Relaxed crystal structures

Li3InBr6 (C2/c), relaxed in r2SCAN+rVV10:
{"group": "C2/c", "cell": {"a": 6.701, "b": 11.602, "c": 12.854, "beta": 100.44}, "sites": [["Li", "4e", 0, 0.5904, 0.25], ["Li", "8f", 0.2393, 0.4204, 0.4995], ["In", "4c", 0.25, 0.25, 0], ["Br", "8f", 0.1195, 0.2525, 0.6202], ["Br", "8f", 0.1278, 0.4161, 0.1232], ["Br", "8f", 0.1334, 0.0851, 0.1218]]}

CsInBr3 (I4/m), relaxed in r2SCAN+rVV10:
{"group": "I4/m", "cell": {"a": 8.011, "c": 11.505}, "sites": [["Cs", "4d", 0, 0.5, 0.25], ["In", "2a", 0, 0, 0], ["In", "2b", 0, 0, 0.5], ["Br", "4e", 0, 0, 0.235], ["Br", "8h", 0.1979, 0.2717, 0]]}

InBr (Pm-3m), relaxed in r2SCAN+rVV10:
{"group": "Pm-3m", "cell": {"a": 3.924}, "sites": [["In", "1a", 0, 0, 0], ["Br", "1b", 0.5, 0.5, 0.5]]}

InGaBr2 (Pmma), relaxed in r2SCAN+rVV10:
{"group": "Pmma", "cell": {"a": 4.401, "b": 4.435, "c": 11.841}, "sites": [["In", "2e", 0.25, 0, 0.3912], ["Br", "2e", 0.25, 0, 0.1406], ["Ga", "2f", 0.25, 0.5, 0.8997], ["Br", "2f", 0.25, 0.5, 0.6634]]}

NaInBr2 (Cmcm), relaxed in r2SCAN+rVV10:
{"group": "Cmcm", "cell": {"a": 4.389, "b": 24.26, "c": 4.348}, "sites": [["In", "4c", 0, 0.4457, 0.25], ["Br", "4c", 0, 0.3125, 0.25], ["Na", "4c", 0, 0.1934, 0.25], ["Br", "4c", 0, 0.0772, 0.25]]}

In3GaBr4 (Pmm2), relaxed in r2SCAN+rVV10:
{"group": "Pmm2", "cell": {"a": 4.441, "b": 4.497, "c": 12.015}, "sites": [["In", "1d", 0.5, 0.5, 0.1023], ["In", "1a", 0, 0, 0.4027], ["In", "1c", 0.5, 0, 0.6156], ["Ga", "1b", 0, 0.5, 0.8984], ["Br", "1d", 0.5, 0.5, 0.355], ["Br", "1a", 0, 0, 0.1563], ["Br", "1c", 0.5, 0, 0.8636], ["Br", "1b", 0, 0.5, 0.6697]]}

In3GaBr4 (Pm), relaxed in r2SCAN+rVV10:
{"group": "Pm", "cell": {"a": 4.557, "b": 4.402, "c": 11.988, "beta": 90.36}, "sites": [["In", "1a", 0, 0, 0], ["In", "1a", 0.4456, 0, 0.486], ["In", "1b", 0.4821, 0.5, 0.6987], ["Ga", "1b", 0.8876, 0.5, 0.2], ["Br", "1a", 0.4665, 0, 0.2365], ["Br", "1a", 0.9693, 0, 0.7456], ["Br", "1b", 0.4706, 0.5, 0.945], ["Br", "1b", 0.9574, 0.5, 0.4306]]}

In3GaBr4 (Pmma), relaxed in r2SCAN+rVV10:
{"group": "Pmma", "cell": {"a": 4.584, "b": 8.521, "c": 12.613}, "sites": [["Ga", "2e", 0.25, 0, 0.9679], ["In", "2f", 0.25, 0.5, 0.1019], ["In", "4k", 0.25, 0.2425, 0.5991], ["Br", "4k", 0.25, 0.2366, 0.8448], ["Br", "2e", 0.25, 0, 0.3551], ["Br", "2f", 0.25, 0.5, 0.333]]}

In3GaBr4 (Cmcm), relaxed in r2SCAN+rVV10:
{"group": "Cmcm", "cell": {"a": 8.587, "b": 24.949, "c": 4.583}, "sites": [["Ga", "4c", 0, 0.984, 0.25], ["In", "4c", 0, 0.5519, 0.25], ["In", "8g", 0.2357, 0.7995, 0.25], ["Br", "8g", 0.2383, 0.9231, 0.25], ["Br", "4c", 0, 0.1738, 0.25], ["Br", "4c", 0, 0.6694, 0.25]]}
